Relaxed structures from a DFT study of ScCl adsorbed on Al/Sc-terminated Al3Sc(111) precovered with 13.8 Al per nm²

They can include metastable forms and reference structures, such as a clean host or a free molecule. Learned potentials proposed many of the starting structures, and made any amorphous part.

A slab (Al64ClSc17), relaxed in rev-vdW-DF2 with the first 32 atoms held:
82
Lattice="11.5808 0 0 -5.7904 10.0292 0 0 0 27.5" pbc="T T F"
Sc 0 0 6
Al 2.895 0 6
Sc 5.79 0 6
Al 8.686 0 6
Al -1.448 2.507 6
Al 1.448 2.507 6
Al 4.343 2.507 6
Al 7.238 2.507 6
Sc -2.895 5.015 6
Al 0 5.015 6
Sc 2.895 5.015 6
Al 5.79 5.015 6
Al -4.343 7.522 6
Al -1.448 7.522 6
Al 1.448 7.522 6
Al 4.343 7.522 6
Al 1.448 0.836 8.364
Al 4.343 0.836 8.364
Al 7.238 0.836 8.364
Al 10.133 0.836 8.364
Sc 0 3.343 8.364
Al 2.895 3.343 8.364
Sc 5.79 3.343 8.364
Al 8.686 3.343 8.364
Al -1.448 5.85 8.364
Al 1.448 5.85 8.364
Al 4.343 5.85 8.364
Al 7.238 5.85 8.364
Sc -2.895 8.358 8.364
Al 0 8.358 8.364
Sc 2.895 8.358 8.364
Al 5.79 8.358 8.364
Al -0.005 1.688 10.736
Sc 2.89 1.675 10.739
Al 5.787 1.692 10.742
Sc 8.682 1.677 10.734
Al -1.451 4.181 10.725
Al 1.431 4.175 10.736
Al 4.343 4.18 10.738
Al 7.218 4.175 10.745
Al -2.902 6.705 10.745
Sc -0.006 6.687 10.734
Al 2.893 6.705 10.747
Al -4.343 9.193 10.738
Al -1.467 9.186 10.742
Al 1.451 9.191 10.735
Al 4.325 9.186 10.746
Sc 5.784 6.69 10.798
Sc 5.78 0.006 13.047
Sc 8.68 5.017 13.047
Sc 11.57 0.016 13.053
Sc 2.876 5.016 13.053
Al 2.89 0.003 13.169
Al 8.676 0.003 13.169
Al 1.436 2.514 13.184
Al 4.338 2.51 13.169
Al 7.226 2.511 13.184
Al 10.129 2.513 13.162
Al -0.007 5.016 13.163
Al 5.783 4.992 13.233
Al -4.328 7.539 13.234
Al -1.458 7.53 13.185
Al 1.44 7.528 13.169
Al 4.311 7.54 13.245
Al 4.323 0.845 15.539
Al 1.474 0.887 15.524
Al 7.262 0.866 15.513
Al 10.095 0.887 15.52
Al 2.865 3.295 15.525
Al 8.692 3.285 15.506
Al 4.241 5.802 15.537
Al -1.395 5.873 15.507
Al 1.385 5.858 15.52
Al -0.016 8.322 15.513
Al 5.78 8.472 15.536
Al 7.338 5.791 15.554
Al 0.028 3.328 15.691
Al 5.83 3.316 15.747
Al -2.857 8.334 15.748
Al 2.905 8.352 15.736
Sc 5.773 6.699 17.718
Cl 5.692 6.729 20.024

A slab (Al64ClSc17), relaxed in rev-vdW-DF2 with the first 32 atoms held:
82
Lattice="11.5808 0 0 -5.7904 10.0292 0 0 0 27.5" pbc="T T F"
Sc 0 0 6
Al 2.895 0 6
Sc 5.79 0 6
Al 8.686 0 6
Al -1.448 2.507 6
Al 1.448 2.507 6
Al 4.343 2.507 6
Al 7.238 2.507 6
Sc -2.895 5.015 6
Al 0 5.015 6
Sc 2.895 5.015 6
Al 5.79 5.015 6
Al -4.343 7.522 6
Al -1.448 7.522 6
Al 1.448 7.522 6
Al 4.343 7.522 6
Al 1.448 0.836 8.364
Al 4.343 0.836 8.364
Al 7.238 0.836 8.364
Al 10.133 0.836 8.364
Sc 0 3.343 8.364
Al 2.895 3.343 8.364
Sc 5.79 3.343 8.364
Al 8.686 3.343 8.364
Al -1.448 5.85 8.364
Al 1.448 5.85 8.364
Al 4.343 5.85 8.364
Al 7.238 5.85 8.364
Sc -2.895 8.358 8.364
Al 0 8.358 8.364
Sc 2.895 8.358 8.364
Al 5.79 8.358 8.364
Al -0.002 1.689 10.746
Al 5.785 1.687 10.747
Sc 8.679 1.669 10.735
Al 1.435 4.167 10.736
Al 4.348 4.172 10.732
Al -2.899 6.693 10.734
Sc 0.001 6.679 10.735
Al 2.891 6.71 10.742
Sc 5.781 6.686 10.74
Al -4.343 9.199 10.737
Al -1.465 9.192 10.746
Al 1.445 9.199 10.732
Al 4.327 9.195 10.737
Sc 2.89 1.676 10.77
Al -1.457 4.174 10.754
Al 7.225 4.171 10.763
Sc 2.89 5.025 13.022
Sc 5.779 0.014 13.072
Sc 11.558 0.019 13.062
Sc -2.908 5.073 13.125
Al -1.358 7.524 13.087
Al 7.135 7.534 13.097
Al 8.672 0.003 13.165
Al 1.445 2.511 13.222
Al 4.327 2.511 13.214
Al 7.231 2.52 13.195
Al 10.105 2.519 13.174
Al 0.02 4.981 13.177
Al 5.761 4.984 13.168
Al 1.462 7.532 13.181
Al 4.324 7.538 13.207
Al -2.909 10.005 13.265
Al -2.874 7.598 15.227
Al 7.272 0.759 15.515
Al 10.115 0.827 15.524
Al 8.655 3.203 15.549
Al 2.906 3.373 15.539
Al 1.493 5.928 15.523
Al 4.349 5.933 15.503
Al 1.413 0.864 15.59
Al 7.02 5.514 15.606
Al -1.224 5.556 15.599
Al -0.159 8.296 15.6
Al 4.314 0.764 15.662
Al 5.775 3.096 15.725
Al 0.094 3.218 15.733
Al 2.992 8.359 15.712
Al 5.96 8.35 15.66
Sc -3.071 9.17 17.503
Cl -3.117 9.009 19.797

A slab (Al64ClSc17), relaxed in rev-vdW-DF2 with the first 32 atoms held:
82
Lattice="11.5808 0 0 -5.7904 10.0292 0 0 0 27.5" pbc="T T F"
Sc 0 0 6
Al 2.895 0 6
Sc 5.79 0 6
Al 8.686 0 6
Al -1.448 2.507 6
Al 1.448 2.507 6
Al 4.343 2.507 6
Al 7.238 2.507 6
Sc -2.895 5.015 6
Al 0 5.015 6
Sc 2.895 5.015 6
Al 5.79 5.015 6
Al -4.343 7.522 6
Al -1.448 7.522 6
Al 1.448 7.522 6
Al 4.343 7.522 6
Al 1.448 0.836 8.364
Al 4.343 0.836 8.364
Al 7.238 0.836 8.364
Al 10.133 0.836 8.364
Sc 0 3.343 8.364
Al 2.895 3.343 8.364
Sc 5.79 3.343 8.364
Al 8.686 3.343 8.364
Al -1.448 5.85 8.364
Al 1.448 5.85 8.364
Al 4.343 5.85 8.364
Al 7.238 5.85 8.364
Sc -2.895 8.358 8.364
Al 0 8.358 8.364
Sc 2.895 8.358 8.364
Al 5.79 8.358 8.364
Al -0.002 1.69 10.747
Al 5.784 1.691 10.744
Sc 8.679 1.672 10.734
Al -1.444 4.177 10.735
Al 1.43 4.171 10.747
Al 4.343 4.178 10.738
Al 7.219 4.171 10.742
Al -2.898 6.706 10.742
Sc -0.003 6.691 10.734
Al 2.891 6.702 10.736
Sc 5.785 6.689 10.739
Al -4.342 9.194 10.738
Al -1.467 9.189 10.744
Al 1.445 9.195 10.724
Al 4.327 9.19 10.736
Sc 2.889 1.675 10.797
Sc 5.787 0.002 13.044
Sc 8.675 5.021 13.049
Sc 11.563 0.002 13.053
Sc 2.885 5.029 13.053
Al 8.68 0 13.163
Al 1.416 2.525 13.244
Al 4.359 2.524 13.232
Al 7.228 2.515 13.185
Al 10.125 2.513 13.168
Al -0.009 5.019 13.169
Al 5.786 5.017 13.17
Al -1.459 7.526 13.185
Al 1.445 7.527 13.163
Al 4.332 7.528 13.185
Al 7.233 7.525 13.17
Al -2.902 10.007 13.232
Al 1.347 0.795 15.537
Al 4.447 0.776 15.547
Al 10.072 0.843 15.521
Al 7.293 0.855 15.506
Al 8.666 3.306 15.515
Al 2.881 3.45 15.538
Al -1.425 5.887 15.515
Al 1.411 5.9 15.521
Al 4.369 5.899 15.526
Al 7.219 5.862 15.539
Al 0.011 8.301 15.506
Al 5.761 8.311 15.526
Al 0 3.343 15.729
Al 5.827 3.317 15.749
Al -2.854 8.34 15.75
Al 2.925 8.341 15.692
Sc 2.89 1.672 17.718
Cl 2.749 1.744 20.02

A slab (Al64ClSc17), relaxed in rev-vdW-DF2 with the first 32 atoms held:
82
Lattice="11.5808 0 0 -5.7904 10.0292 0 0 0 27.5" pbc="T T F"
Sc 0 0 6
Al 2.895 0 6
Sc 5.79 0 6
Al 8.686 0 6
Al -1.448 2.507 6
Al 1.448 2.507 6
Al 4.343 2.507 6
Al 7.238 2.507 6
Sc -2.895 5.015 6
Al 0 5.015 6
Sc 2.895 5.015 6
Al 5.79 5.015 6
Al -4.343 7.522 6
Al -1.448 7.522 6
Al 1.448 7.522 6
Al 4.343 7.522 6
Al 1.448 0.836 8.364
Al 4.343 0.836 8.364
Al 7.238 0.836 8.364
Al 10.133 0.836 8.364
Sc 0 3.343 8.364
Al 2.895 3.343 8.364
Sc 5.79 3.343 8.364
Al 8.686 3.343 8.364
Al -1.448 5.85 8.364
Al 1.448 5.85 8.364
Al 4.343 5.85 8.364
Al 7.238 5.85 8.364
Sc -2.895 8.358 8.364
Al 0 8.358 8.364
Sc 2.895 8.358 8.364
Al 5.79 8.358 8.364
Al -0.002 1.689 10.746
Al 5.785 1.687 10.747
Sc 8.679 1.669 10.736
Al 1.434 4.167 10.736
Al 4.348 4.172 10.731
Al -2.899 6.692 10.733
Sc 0.001 6.68 10.735
Al 2.891 6.71 10.743
Sc 5.78 6.686 10.739
Al -4.343 9.199 10.737
Al -1.465 9.192 10.746
Al 1.445 9.199 10.732
Al 4.327 9.195 10.737
Sc 2.89 1.676 10.771
Al -1.457 4.175 10.755
Al 7.225 4.171 10.763
Sc 2.889 5.025 13.023
Sc 5.779 0.014 13.073
Sc 11.559 0.018 13.062
Sc -2.908 5.074 13.127
Al -1.358 7.525 13.086
Al 7.134 7.535 13.091
Al 8.673 0.002 13.165
Al 1.446 2.51 13.223
Al 4.327 2.511 13.214
Al 7.232 2.52 13.196
Al 10.106 2.519 13.176
Al 0.02 4.981 13.177
Al 5.761 4.984 13.167
Al 1.461 7.533 13.183
Al 4.324 7.538 13.206
Al -2.908 10.004 13.268
Al -2.882 7.568 15.22
Al 7.274 0.754 15.514
Al 10.118 0.821 15.525
Al 2.906 3.373 15.538
Al 1.491 5.933 15.524
Al 4.346 5.934 15.502
Al 1.419 0.855 15.597
Al 8.657 3.195 15.551
Al -1.221 5.54 15.604
Al 7.012 5.5 15.609
Al -0.182 8.298 15.607
Al 4.318 0.773 15.66
Al 5.778 3.089 15.727
Al 0.098 3.205 15.734
Al 5.963 8.344 15.656
Al 2.991 8.358 15.714
Sc -3.038 9.145 17.49
Cl -3.048 8.927 19.78

A slab (Al64ClSc17), relaxed in rev-vdW-DF2 with the first 32 atoms held:
82
Lattice="11.5808 0 0 -5.7904 10.0292 0 0 0 27.5" pbc="T T F"
Sc 0 0 6
Al 2.895 0 6
Sc 5.79 0 6
Al 8.686 0 6
Al -1.448 2.507 6
Al 1.448 2.507 6
Al 4.343 2.507 6
Al 7.238 2.507 6
Sc -2.895 5.015 6
Al 0 5.015 6
Sc 2.895 5.015 6
Al 5.79 5.015 6
Al -4.343 7.522 6
Al -1.448 7.522 6
Al 1.448 7.522 6
Al 4.343 7.522 6
Al 1.448 0.836 8.364
Al 4.343 0.836 8.364
Al 7.238 0.836 8.364
Al 10.133 0.836 8.364
Sc 0 3.343 8.364
Al 2.895 3.343 8.364
Sc 5.79 3.343 8.364
Al 8.686 3.343 8.364
Al -1.448 5.85 8.364
Al 1.448 5.85 8.364
Al 4.343 5.85 8.364
Al 7.238 5.85 8.364
Sc -2.895 8.358 8.364
Al 0 8.358 8.364
Sc 2.895 8.358 8.364
Al 5.79 8.358 8.364
Al -0.006 1.691 10.744
Sc 2.889 1.672 10.734
Al 5.788 1.69 10.747
Al -1.448 4.178 10.737
Al 1.428 4.171 10.742
Al 4.346 4.177 10.735
Al 7.221 4.171 10.746
Al -2.9 6.702 10.736
Sc -0.005 6.689 10.739
Al 2.892 6.706 10.742
Sc 5.787 6.691 10.734
Al -4.346 9.195 10.724
Al -1.463 9.19 10.737
Al 1.448 9.194 10.738
Al 4.323 9.189 10.744
Sc 8.679 1.675 10.797
Sc 11.577 0.002 13.043
Sc 2.884 5.02 13.049
Sc 5.773 0.002 13.054
Sc 8.675 5.03 13.052
Al 2.889 0 13.163
Al -1.432 2.524 13.232
Al 1.437 2.515 13.186
Al 4.334 2.513 13.169
Al 7.206 2.525 13.244
Al -0.005 5.017 13.17
Al 5.781 5.019 13.168
Al -4.346 7.527 13.162
Al -1.458 7.528 13.186
Al 1.443 7.525 13.17
Al 4.331 7.526 13.185
Al 2.888 10.007 13.232
Al 4.281 0.843 15.521
Al 7.141 0.797 15.542
Al 10.236 0.771 15.546
Al 1.502 0.853 15.506
Al 2.87 3.305 15.516
Al 8.667 3.452 15.535
Al -1.423 5.899 15.525
Al 1.425 5.858 15.539
Al 4.364 5.885 15.515
Al 7.2 5.901 15.52
Al -0.028 8.312 15.527
Al 5.801 8.3 15.505
Al 5.787 3.343 15.728
Al -2.865 8.341 15.692
Al 2.934 8.335 15.747
Al 0.03 3.313 15.754
Sc 8.693 1.685 17.718
Cl 8.588 1.798 20.021
